Relaxed structures: Fd-3m ZnCr2O4(111) on 4H SiC(10-10)

2 cells of ZnCr2O4(111) on 2 of SiC(10-10), with [10-1] along [1-210]; the film is strained by +4.9% and −1.3% in the plane and −1.0% along its normal. The learned potential PET-MAD placed the film on the substrate, for up to three pairs of terminations. DFT then relaxed up to 6 Å on each side of the interface, with the rest of the substrate held and the rest of the film rigid, and the same atoms of each slab alone.

The interface (56 C, 32 Cr, 64 O, 56 Si and 16 Zn atoms), relaxed in r2SCAN+rVV10:
224
Lattice="6.1479 0 0 0 10.0628 0 0 0 51.84" pbc="T T F"
C 1.536 0.694 6.554
C 4.61 0.694 6.554
Si 1.536 2.399 6.616
Si 4.61 2.399 6.616
C 3.072 3.258 7.173
C 6.146 3.258 7.173
Si 3.072 9.985 7.164
Si 6.146 9.985 7.164
C 3.071 8.194 7.4
C 6.146 8.194 7.4
Si 3.072 5.066 7.469
Si 6.146 5.066 7.469
Si 1.535 7.62 8.135
Si 4.609 7.62 8.135
C 1.536 5.689 8.207
C 4.61 5.689 8.207
C 3.073 0.627 9.081
C 6.147 0.627 9.081
Si 0 2.467 9.116
Si 3.074 2.467 9.116
C 1.536 3.169 9.939
C 4.61 3.169 9.939
Si 1.536 0.002 9.952
Si 4.61 0.002 9.952
Si 1.537 5.047 10.012
Si 4.611 5.047 10.012
C 1.536 8.179 9.988
C 4.61 8.179 9.988
Si 0 7.579 10.85
Si 3.074 7.579 10.85
C 3.073 5.664 10.856
C 6.147 5.664 10.856
C 1.537 0.625 11.746
C 4.611 0.625 11.746
Si 1.537 2.516 11.746
Si 4.611 2.516 11.746
Si 0 0.001 12.633
Si 3.074 0.001 12.633
C 0 3.147 12.633
C 3.074 3.147 12.633
Si 0 5.033 12.633
Si 3.074 5.033 12.633
C 0 8.178 12.633
C 3.074 8.178 12.633
C 1.537 5.656 13.52
C 4.611 5.656 13.52
Si 1.537 7.548 13.52
Si 4.611 7.548 13.52
C 0 0.625 14.408
C 3.074 0.625 14.408
Si 0 2.516 14.408
Si 3.074 2.516 14.408
Si 1.537 0.001 15.295
Si 4.611 0.001 15.295
C 1.537 3.147 15.295
C 4.611 3.147 15.295
Si 1.537 5.033 15.295
Si 4.611 5.033 15.295
C 1.537 8.178 15.295
C 4.611 8.178 15.295
C 0 5.656 16.183
C 3.074 5.656 16.183
Si 0 7.548 16.183
Si 3.074 7.548 16.183
C 1.537 0.625 17.07
C 4.611 0.625 17.07
Si 1.537 2.516 17.07
Si 4.611 2.516 17.07
Si 0 0.001 17.957
Si 3.074 0.001 17.957
C 0 3.147 17.957
C 3.074 3.147 17.957
Si 0 5.033 17.957
Si 3.074 5.033 17.957
C 0 8.178 17.957
C 3.074 8.178 17.957
C 1.537 5.656 18.845
C 4.611 5.656 18.845
Si 1.537 7.548 18.845
Si 4.611 7.548 18.845
C 3.07 0.623 19.735
C 6.145 0.623 19.719
Si 0.001 2.525 19.737
Si 3.075 2.53 19.747
C 1.53 3.143 20.629
C 4.62 3.141 20.628
Si 1.525 5.036 20.614
Si 4.623 5.035 20.613
Si 1.529 10.052 20.589
Si 4.612 10.053 20.59
C 1.535 8.175 20.665
C 4.612 8.177 20.665
C 3.075 5.676 21.408
C 6.147 5.63 21.54
Si 6.147 7.501 21.548
Si 3.074 7.537 21.585
C 1.531 0.612 22.37
C 4.603 0.611 22.378
Si 1.534 2.527 22.435
Si 4.611 2.526 22.436
Si 6.143 9.966 23.007
Si 3.075 5.021 23.138
C 3.076 3.17 23.232
Si 3.063 0.006 23.282
C 6.147 3.101 23.32
Si 6.147 4.988 23.395
C 3.073 8.215 23.481
C 6.146 8.218 23.482
C 1.589 5.668 24.012
C 4.559 5.672 24.018
Si 1.524 7.444 24.281
Si 4.622 7.449 24.289
O 3.029 0.825 24.637
Cr 3.037 2.561 25.214
Zn 6.135 2.672 25.285
Zn 3.072 5.71 25.504
O 1.382 7.455 26.025
O 4.776 7.476 26.034
O 4.506 2.09 26.432
O 1.602 2.078 26.484
O 3.054 4.204 26.527
O 6.141 4.418 26.515
O 3.067 9.564 26.62
Cr 0.007 6.27 27.241
Cr 3.07 1.19 27.533
Cr 1.644 8.711 27.481
Cr 4.471 8.716 27.501
Cr 1.501 3.686 27.583
Cr 4.604 3.675 27.562
O 6.137 7.963 28.334
O 1.343 5.445 28.535
O 4.821 5.421 28.543
O 4.471 0.269 28.642
O 3.059 2.894 28.602
O 3.048 8.016 28.611
O 1.687 0.245 28.654
O 6.123 3.017 28.683
Zn 0.012 1.148 29.202
Zn 3.087 6.114 29.2
Cr 0.021 4.604 29.817
Cr 3.093 9.598 29.863
Zn 0.028 7.958 30.363
Zn 3.104 2.938 30.518
O 3.118 1.068 31.067
O 1.42 3.826 31.057
O 4.779 3.827 31.078
O 0.044 6.099 31.067
O 1.705 8.859 31.078
O 4.494 8.857 31.057
O 0.038 1.221 31.159
O 3.112 6.252 31.159
Cr 1.573 0.399 32.199
Cr 4.65 0.398 32.2
Cr 0.037 2.915 32.197
Cr 1.576 5.429 32.2
Cr 4.647 5.43 32.199
Cr 3.111 7.947 32.197
O 0.036 4.61 33.239
O 3.11 9.641 33.239
O 1.444 2.001 33.32
O 4.801 2.005 33.34
O 3.105 4.762 33.333
O 1.727 7.036 33.34
O 4.518 7.032 33.32
O 0.031 9.793 33.333
Zn 3.123 2.891 33.949
Zn 0.049 7.922 33.949
Cr 0.062 1.253 34.574
Cr 3.136 6.284 34.574
Zn 0.074 4.642 35.199
Zn 3.148 9.673 35.199
O 1.469 0.498 35.806
O 4.828 0.5 35.828
O 0.093 2.772 35.817
O 1.754 5.531 35.828
O 4.543 5.53 35.806
O 3.167 7.803 35.817
O 3.162 2.925 35.908
O 0.088 7.956 35.908
Cr 1.625 2.102 36.949
Cr 4.697 2.103 36.949
Cr 3.161 4.619 36.947
Cr 1.623 7.134 36.949
Cr 4.699 7.134 36.949
Cr 0.086 9.651 36.947
O 0.085 1.282 37.989
O 3.159 6.314 37.989
O 3.154 1.435 38.082
O 1.777 3.708 38.09
O 4.567 3.705 38.069
O 0.08 6.466 38.082
O 1.493 8.736 38.069
O 4.851 8.74 38.09
Zn 0.083 4.584 38.719
Zn 3.168 9.623 38.754
Cr 0.102 7.973 39.288
Cr 3.183 2.916 39.362
Zn 0.074 1.398 39.922
Zn 3.222 6.318 39.955
O 1.537 7.233 40.503
O 0.112 9.549 40.451
O 4.523 2.135 40.608
O 1.784 2.153 40.551
O 3.187 4.469 40.593
O 4.885 7.186 40.608
O 6.133 4.614 40.721
O 3.207 9.476 40.77
Cr 1.629 3.727 41.649
Cr 0.248 6.338 41.649
Cr 1.541 8.9 41.614
Cr 4.87 8.871 41.65
Cr 4.676 3.736 41.786
Cr 3.206 1.201 41.941
O 0.149 7.973 42.612
O 3.134 2.957 42.743
O 1.445 5.331 42.732
O 1.782 0.269 42.784
O 4.628 0.261 42.805
O 0.115 2.982 42.812
Zn 0.133 1.099 43.09
O 4.756 5.04 43.402
Cr 0.277 4.507 44.044
Zn 3.038 4.557 44.153
O 1.556 4.319 45.256

The strained slab of Fd-3m ZnCr2O4(111) alone (32 Cr, 64 O and 16 Zn atoms), relaxed in r2SCAN+rVV10:
112
Lattice="6.1479 0 0 0 10.0628 0 0 0 34.56" pbc="T T F"
O 1.263 2.816 6.783
Cr 2.622 2.787 7.881
Zn 6.013 2.547 7.999
Zn 3.004 6.205 8.812
O 4.351 2.102 8.853
O 2.986 4.295 9.045
O 1.367 7.044 9.091
O 4.656 7.02 9.119
O 1.578 1.934 9.2
O 6.097 4.338 9.185
O 3.044 9.424 9.233
Cr 6.096 6.136 10.08
Cr 3.059 1.067 10.157
Cr 4.544 3.611 10.177
Cr 4.433 8.54 10.219
Cr 1.619 8.552 10.199
Cr 1.461 3.599 10.251
O 6.107 7.889 11.116
O 3.038 2.8 11.213
O 1.702 0.182 11.317
O 4.451 0.188 11.29
O 6.07 2.908 11.312
O 4.731 5.222 11.316
O 1.334 5.257 11.308
O 3.016 7.914 11.366
Zn 6.144 1.035 11.893
Zn 3.039 5.996 11.943
Cr 6.123 4.467 12.536
Cr 3.073 9.513 12.553
Zn 0.001 7.866 13.11
Zn 3.078 2.835 13.164
O 3.09 0.966 13.773
O 1.392 3.724 13.762
O 4.751 3.725 13.784
O 0.016 5.998 13.773
O 1.677 8.757 13.784
O 4.466 8.755 13.762
O 0.01 1.119 13.864
O 3.084 6.15 13.864
Cr 1.546 0.297 14.905
Cr 4.622 0.296 14.906
Cr 0.009 2.814 14.903
Cr 1.548 5.328 14.906
Cr 4.62 5.328 14.905
Cr 3.083 7.845 14.903
O 0.008 4.508 15.945
O 3.082 9.539 15.945
O 1.416 1.899 16.026
O 4.773 1.903 16.046
O 3.077 4.66 16.039
O 1.699 6.934 16.046
O 4.49 6.931 16.026
O 0.003 9.692 16.039
Zn 3.095 2.789 16.655
Zn 0.021 7.821 16.655
Cr 0.034 1.151 17.28
Cr 3.108 6.183 17.28
Zn 0.046 4.54 17.905
Zn 3.12 9.571 17.905
O 1.441 0.397 18.512
O 4.8 0.398 18.534
O 0.065 2.67 18.523
O 1.726 5.429 18.534
O 4.515 5.428 18.512
O 3.139 7.702 18.523
O 3.134 2.823 18.614
O 0.059 7.854 18.614
Cr 1.597 2 19.655
Cr 4.669 2.001 19.655
Cr 3.132 4.518 19.653
Cr 1.595 7.032 19.655
Cr 4.671 7.032 19.655
Cr 0.059 9.549 19.653
O 0.057 1.181 20.694
O 3.131 6.212 20.694
O 3.126 1.333 20.788
O 1.749 3.607 20.796
O 4.539 3.603 20.775
O 0.052 6.364 20.788
O 1.465 8.635 20.775
O 4.822 8.638 20.796
Zn 0.055 4.482 21.425
Zn 3.14 9.521 21.46
Cr 0.074 7.872 21.994
Cr 3.155 2.815 22.068
Zn 0.046 1.296 22.628
Zn 3.194 6.216 22.661
O 1.509 7.131 23.209
O 0.084 9.447 23.157
O 4.495 2.034 23.314
O 1.756 2.051 23.256
O 3.159 4.367 23.299
O 4.857 7.084 23.314
O 6.105 4.512 23.427
O 3.179 9.374 23.476
Cr 1.513 8.798 24.32
Cr 1.601 3.625 24.355
Cr 0.22 6.236 24.355
Cr 4.842 8.769 24.356
Cr 4.648 3.634 24.492
Cr 3.178 1.1 24.647
O 0.121 7.871 25.318
O 3.106 2.856 25.448
O 1.417 5.229 25.438
O 1.754 0.167 25.49
O 4.6 0.159 25.511
O 0.086 2.88 25.518
Zn 0.105 0.997 25.796
O 4.729 4.938 26.108
Cr 0.249 4.405 26.75
Zn 3.01 4.455 26.859
O 1.528 4.218 27.962

The interface (56 C, 32 Cr, 64 O, 56 Si and 16 Zn atoms), relaxed in r2SCAN+rVV10:
224
Lattice="6.1479 0 0 0 10.0628 0 0 0 51.84" pbc="T T F"
C 1.536 0.694 6.595
C 4.61 0.694 6.595
Si 1.536 2.399 6.657
Si 4.61 2.399 6.657
C 3.072 3.258 7.214
C 6.146 3.258 7.214
Si 3.072 9.985 7.204
Si 6.146 9.985 7.204
C 3.071 8.194 7.441
C 6.146 8.194 7.441
Si 3.072 5.066 7.51
Si 6.146 5.066 7.51
C 1.536 5.689 8.248
C 4.61 5.689 8.248
Si 1.535 7.62 8.176
Si 4.609 7.62 8.176
C 3.073 0.627 9.122
C 6.147 0.627 9.122
Si 0 2.467 9.157
Si 3.074 2.467 9.157
Si 1.536 0.002 9.992
Si 4.61 0.002 9.992
C 1.536 3.169 9.98
C 4.61 3.169 9.98
C 1.536 8.179 10.029
C 4.61 8.179 10.029
Si 1.537 5.047 10.053
Si 4.611 5.047 10.053
C 3.073 5.664 10.897
C 6.147 5.664 10.897
Si 0 7.579 10.891
Si 3.074 7.579 10.891
C 1.537 0.625 11.786
C 4.611 0.625 11.786
Si 1.537 2.516 11.786
Si 4.611 2.516 11.786
Si 0 0.001 12.674
Si 3.074 0.001 12.674
C 0 3.147 12.674
C 3.074 3.147 12.674
Si 0 5.033 12.674
Si 3.074 5.033 12.674
C 0 8.178 12.674
C 3.074 8.178 12.674
C 1.537 5.656 13.561
C 4.611 5.656 13.561
Si 1.537 7.548 13.561
Si 4.611 7.548 13.561
C 0 0.625 14.449
C 3.074 0.625 14.449
Si 0 2.516 14.449
Si 3.074 2.516 14.449
Si 1.537 0.001 15.336
Si 4.611 0.001 15.336
C 1.537 3.147 15.336
C 4.611 3.147 15.336
Si 1.537 5.033 15.336
Si 4.611 5.033 15.336
C 1.537 8.178 15.336
C 4.611 8.178 15.336
C 0 5.656 16.223
C 3.074 5.656 16.223
Si 0 7.548 16.223
Si 3.074 7.548 16.223
C 1.537 0.625 17.111
C 4.611 0.625 17.111
Si 1.537 2.516 17.111
Si 4.611 2.516 17.111
Si 0 0.001 17.998
Si 3.074 0.001 17.998
C 0 3.147 17.998
C 3.074 3.147 17.998
Si 0 5.033 17.998
Si 3.074 5.033 17.998
C 0 8.178 17.998
C 3.074 8.178 17.998
C 1.537 5.656 18.886
C 4.611 5.656 18.886
Si 1.537 7.548 18.886
Si 4.611 7.548 18.886
C 3.073 0.619 19.77
C 6.145 0.618 19.759
Si 3.082 2.516 19.783
Si 6.144 2.518 19.767
C 1.534 3.153 20.637
Si 1.531 5.04 20.644
Si 4.611 5.045 20.647
Si 1.53 10.047 20.636
C 4.622 3.156 20.678
C 1.538 8.17 20.706
C 4.606 8.181 20.715
Si 4.614 10.062 20.652
C 3.068 5.626 21.535
C 6.145 5.666 21.487
Si 6.147 7.543 21.618
Si 3.069 7.572 21.652
C 1.507 0.619 22.375
C 4.633 0.632 22.408
Si 1.478 2.496 22.39
Si 4.686 2.525 22.472
Si 3.059 0.234 23.318
C 3.044 2.88 23.348
Si 3.087 5.042 23.327
Si 6.129 5.06 23.251
Si 0.006 10.042 23.269
C 0.051 3.154 23.397
C 0.01 8.192 23.502
C 3.049 8.34 23.59
C 1.532 5.654 24.035
C 4.605 5.725 24.002
O 3.064 1.672 24.337
Si 4.593 7.532 24.326
Si 1.533 7.453 24.385
Zn 6.139 1.526 25.216
Cr 1.445 3.927 25.152
Zn 4.571 5.268 25.898
O 4.578 7.598 26.037
O 1.511 7.565 26.097
O 5.907 9.949 26.327
O 1.403 2.388 26.429
O 2.829 4.642 26.378
O 0.163 4.689 26.417
O 4.681 2.314 26.515
Cr 6.106 8.302 27.25
Cr 3.068 8.281 27.277
Cr 4.644 0.629 27.517
Cr 3.017 3.046 27.458
Cr 1.516 5.64 27.453
Cr 6.128 3.127 27.575
O 0.12 6.62 28.447
O 1.497 8.873 28.415
O 4.575 8.934 28.387
O 4.525 3.865 28.549
O 1.537 3.99 28.504
O 2.88 6.573 28.487
O 3.198 1.487 28.627
O 5.965 1.507 28.669
Zn 1.512 0.627 29.133
Zn 4.576 5.75 29.131
Cr 1.508 7.358 29.715
Cr 4.571 2.322 29.798
Zn 4.586 8.981 30.38
Zn 1.521 3.958 30.453
O 4.601 0.8 31
O 3.188 3.072 31.011
O 5.977 3.074 30.99
O 1.527 5.832 31
O 0.114 8.104 31.011
O 2.903 8.105 30.99
O 1.521 0.647 31.092
O 4.595 5.679 31.092
Cr 3.057 1.47 32.132
Cr 6.133 1.47 32.133
Cr 4.594 3.984 32.13
Cr 3.059 6.502 32.133
Cr 6.13 6.501 32.132
Cr 1.52 9.016 32.13
O 4.593 2.29 33.172
O 1.519 7.321 33.172
O 1.514 2.138 33.266
O 3.21 4.895 33.273
O 6.001 4.899 33.253
O 4.588 7.169 33.266
O 0.136 9.927 33.273
O 2.927 9.93 33.253
Zn 1.532 4.009 33.882
Zn 4.606 9.04 33.882
Cr 1.545 0.615 34.507
Cr 4.619 5.647 34.507
Zn 4.631 2.258 35.132
Zn 1.557 7.29 35.132
O 2.952 1.37 35.739
O 6.026 6.401 35.739
O 0.163 1.369 35.761
O 1.571 3.975 35.841
O 4.65 4.128 35.75
O 3.237 6.4 35.761
O 4.645 9.006 35.841
O 1.576 9.159 35.75
Cr 1.57 2.28 36.88
Cr 0.034 4.798 36.882
Cr 3.106 4.797 36.882
Cr 4.644 7.312 36.88
Cr 0.032 9.829 36.882
Cr 3.108 9.829 36.882
O 1.568 0.586 37.922
O 4.642 5.617 37.922
O 4.637 0.434 38.015
O 0.186 3.191 38.023
O 2.976 3.195 38.002
O 1.563 5.465 38.015
O 3.26 8.223 38.023
O 6.05 8.226 38.002
Zn 4.642 2.307 38.648
Zn 1.594 7.352 38.667
Cr 1.568 3.96 39.235
Cr 4.68 8.995 39.291
Zn 1.536 0.603 39.869
Zn 4.551 5.716 39.899
O 0.133 4.83 40.372
O 2.845 4.864 40.436
O 1.58 2.448 40.538
O 6.019 9.822 40.475
O 3.295 9.951 40.463
O 4.593 2.355 40.613
O 4.589 7.523 40.589
O 1.688 7.405 40.676
Cr 6.14 3.24 41.532
Cr 1.369 5.73 41.518
Cr 4.716 0.7 41.618
Cr 3.06 8.46 41.634
Cr 3.042 3.351 41.668
Cr 0.001 8.281 41.906
O 4.607 4.047 42.588
O 1.439 4.134 42.582
O 1.568 9.112 42.67
O 4.579 9.154 42.652
O 5.985 1.665 42.784
O 0.334 6.64 42.795
O 3.259 1.784 43
Zn 1.55 0.87 43.058
Zn 5.921 5.102 43.8
Cr 4.666 2.667 43.92
O 5.652 3.652 45.107

The strained slab of Fd-3m ZnCr2O4(111) alone (32 Cr, 64 O and 16 Zn atoms), relaxed in r2SCAN+rVV10:
112
Lattice="6.1479 0 0 0 10.0628 0 0 0 34.56" pbc="T T F"
O 0.354 2.494 6.766
Zn 6.029 1.146 7.941
Cr 1.091 3.622 7.879
Zn 4.304 5.476 8.841
O 2.618 4.598 8.945
O 6.053 4.657 9.018
O 5.604 9.784 9.032
O 4.455 2.204 9.237
O 1.287 2.292 9.205
O 1.33 7.27 9.184
O 4.327 7.301 9.164
Cr 5.899 8.108 10.049
Cr 1.292 5.59 10.137
Cr 2.849 3.029 10.169
Cr 2.832 7.976 10.165
Cr 4.501 0.578 10.303
Cr 5.919 3.072 10.258
O 1.321 3.892 11.208
O 1.297 8.826 11.219
O 4.341 8.896 11.175
O 4.358 3.821 11.268
O 2.668 6.474 11.319
O 6.083 6.512 11.292
O 3.018 1.464 11.358
O 5.775 1.476 11.408
Zn 1.348 0.573 11.907
Zn 4.412 5.679 11.926
Cr 1.287 7.316 12.514
Cr 4.368 2.286 12.561
Zn 4.377 8.941 13.14
Zn 1.311 3.921 13.161
O 4.394 0.76 13.772
O 2.982 3.033 13.783
O 5.771 3.034 13.761
O 1.32 5.792 13.772
O 2.696 8.065 13.761
O 6.056 8.064 13.783
O 1.315 0.608 13.863
O 4.389 5.639 13.863
Cr 2.85 1.43 14.904
Cr 5.926 1.43 14.904
Cr 4.388 3.944 14.902
Cr 2.852 6.462 14.904
Cr 5.924 6.461 14.904
Cr 1.314 8.976 14.902
O 4.386 2.25 15.944
O 1.313 7.282 15.944
O 1.307 2.098 16.037
O 3.004 4.855 16.045
O 5.794 4.859 16.024
O 4.381 7.129 16.037
O 2.72 9.89 16.024
O 6.078 9.887 16.045
Zn 1.325 3.969 16.654
Zn 4.399 9 16.654
Cr 1.338 0.576 17.278
Cr 4.412 5.607 17.278
Zn 4.424 2.218 17.904
Zn 1.35 7.25 17.904
O 2.746 1.33 18.511
O 6.105 1.329 18.533
O 4.443 4.088 18.522
O 3.031 6.36 18.533
O 5.82 6.361 18.511
O 1.369 9.119 18.522
O 1.364 3.935 18.613
O 4.438 8.966 18.613
Cr 1.363 2.24 19.651
Cr 2.899 4.757 19.653
Cr 5.976 4.758 19.654
Cr 4.437 7.272 19.651
Cr 2.902 9.789 19.654
Cr 5.973 9.789 19.653
O 1.362 0.546 20.693
O 4.436 5.578 20.693
O 4.431 0.394 20.787
O 2.769 3.155 20.774
O 6.127 3.151 20.795
O 1.357 5.425 20.787
O 3.053 8.183 20.795
O 5.843 8.186 20.774
Zn 4.436 2.267 21.42
Zn 1.387 7.312 21.439
Cr 1.362 3.92 22.007
Cr 4.474 8.955 22.063
Zn 1.33 0.563 22.641
Zn 4.344 5.676 22.671
O 6.074 4.79 23.144
O 2.639 4.824 23.208
O 5.813 9.782 23.246
O 3.088 9.911 23.234
O 1.374 2.408 23.31
O 4.386 2.316 23.385
O 1.481 7.365 23.448
O 4.383 7.483 23.36
Cr 5.933 3.2 24.304
Cr 1.162 5.69 24.29
Cr 4.509 0.66 24.39
Cr 2.836 3.311 24.44
Cr 2.854 8.42 24.405
Cr 5.942 8.241 24.678
O 4.401 4.007 25.36
O 1.233 4.094 25.353
O 1.361 9.072 25.442
O 4.372 9.114 25.424
O 5.779 1.625 25.556
O 0.128 6.601 25.567
Zn 1.343 0.831 25.83
O 3.052 1.744 25.772
Zn 5.715 5.062 26.572
Cr 4.459 2.627 26.691
O 5.445 3.612 27.879
